Relaxed structures from a DFT study of the aqueous cleavage of the Ge-Si bond of Ge(SiH3)(OH)2-SiH3 (a cluster model of SiGe) by HO2⁻ (keeping its O-O bond); 3 further explicit waters

They can include metastable forms and fragments. Learned potentials proposed many of the starting structures.

The reactants' complex (1 Ge, 15 H, 7 O and 2 Si atoms, charge -1, singlet), relaxed in B3LYP-D4 in a continuum of water:
25
pbc="F F F"
O -0.909 0.055 0.381
Ge 0.722 -0.549 0.73
O 0.952 -2.05 -0.317
Si 0.894 -1.387 2.982
Si 2.392 1.04 0.011
O -1.958 -1.079 -1.674
O -0.781 -1.387 -2.456
O -0.886 2.298 -0.933
O -0.16 1.102 -3.251
O -2.607 -0.142 2.378
H -1.558 -0.652 -0.825
H 0.461 -1.907 -1.156
H 2.235 -1.989 3.211
H -0.143 -2.425 3.22
H 0.703 -0.28 3.955
H 3.752 0.526 0.33
H 2.215 2.349 0.693
H 2.301 1.247 -1.459
H -0.515 -0.491 -2.814
H -1.793 2.638 -0.96
H -0.932 1.447 -0.376
H -0.423 1.604 -2.432
H 0.803 1.202 -3.302
H -2.809 -1.086 2.458
H -1.958 -0.084 1.609

The products' complex (1 Ge, 15 H, 7 O and 2 Si atoms, charge -1, singlet), relaxed in B3LYP-D4 in a continuum of water:
25
pbc="F F F"
O 0.567 -1.149 -2.017
Ge 1.053 0.35 -1.149
O 2.831 0.235 -0.889
Si 0.511 2.365 -2.323
Si -2.81 1.024 -0.092
O 0.228 0.364 0.477
O 0.398 -0.903 1.204
O -0.549 -0.316 3.592
O -0.929 -2.612 -0.221
O 2.979 -1.306 1.414
H -0.032 -1.718 -1.47
H 3.034 -0.354 -0.12
H 0.566 3.493 -1.365
H -0.847 2.224 -2.894
H 1.515 2.547 -3.399
H -2.737 0.312 1.204
H -4.229 1.388 -0.353
H -2.011 2.271 -0.051
H 1.973 -1.195 1.394
H 0.219 -0.052 4.119
H -0.174 -0.532 2.683
H -0.479 -1.963 0.419
H -1.868 -2.375 -0.214
H 3.133 -2.247 1.242
H -2.342 0.152 -1.193

An intermediate (1 Ge, 15 H, 7 O and 2 Si atoms, charge -1, singlet), relaxed in B3LYP-D4 in a continuum of water:
25
pbc="F F F"
O 1.006 -1.59 2.163
Ge -0.136 -0.419 1.085
O 1.323 -0.029 -0.039
Si -1.528 -2.213 0.283
Si -0.433 1.085 2.938
O -1.024 2.221 0.178
O -1.257 0.813 -0.112
O 1.359 2.387 -1.199
O 1.145 -1.229 -2.487
O -1.096 0.487 -2.805
H 1.341 -2.34 1.647
H 2.131 -0.34 0.399
H -0.666 -3.379 -0.052
H -2.344 -1.874 -0.91
H -2.452 -2.633 1.372
H 0.574 2.179 2.911
H -1.793 1.68 2.974
H -0.237 0.343 4.214
H 1.147 2.24 -2.134
H -0.202 2.414 -0.339
H -1.19 0.636 -1.828
H 1.27 -0.818 -1.595
H 1.452 1.475 -0.816
H 1.935 -0.981 -2.99
H -0.325 -0.115 -2.858

An intermediate (1 Ge, 15 H, 7 O and 2 Si atoms, charge -1, singlet), relaxed in B3LYP-D4 in a continuum of water:
25
pbc="F F F"
O 0.216 -3.161 -0.631
Ge -0.029 -1.406 -0.885
O 0.228 -1.267 -2.642
Si -2.045 -0.481 0.026
Si -0.002 1.999 2.187
O 1.502 -0.569 -0.226
O 1.527 -0.645 1.226
O 1.366 2.072 -1.161
O 0.685 -3.17 2.126
O -0.244 1.349 -3.255
H 0.301 -3.354 0.333
H 0.041 -0.345 -2.96
H -3.154 -1.093 -0.746
H -2.024 0.984 -0.166
H -2.14 -0.856 1.453
H 0.623 2.883 3.259
H -0.129 3.07 1.102
H -1.441 2.042 2.679
H 1.008 0.21 1.544
H 1.508 1.168 -0.796
H 0.853 2.521 -0.465
H 0.992 -2.249 1.97
H -0.131 -3.076 2.641
H 0.334 1.706 -2.534
H 0.153 1.668 -4.08

A reactant or product on its own (1 Ge, 6 H, 4 O and 1 Si atoms, singlet), relaxed in B3LYP-D4 in a continuum of water:
12
pbc="F F F"
O -1.714 -1.512 -0.263
O -0.817 -1.084 -1.324
Ge 0.189 0.32 -0.646
O 1.436 0.485 -1.918
O -0.729 1.825 -0.983
Si 0.778 -0.133 1.636
H -2.551 -1.077 -0.509
H 2.101 -0.221 -1.881
H -1.359 2.043 -0.277
H -0.396 0.197 2.472
H 1.126 -1.569 1.719
H 1.936 0.726 1.974
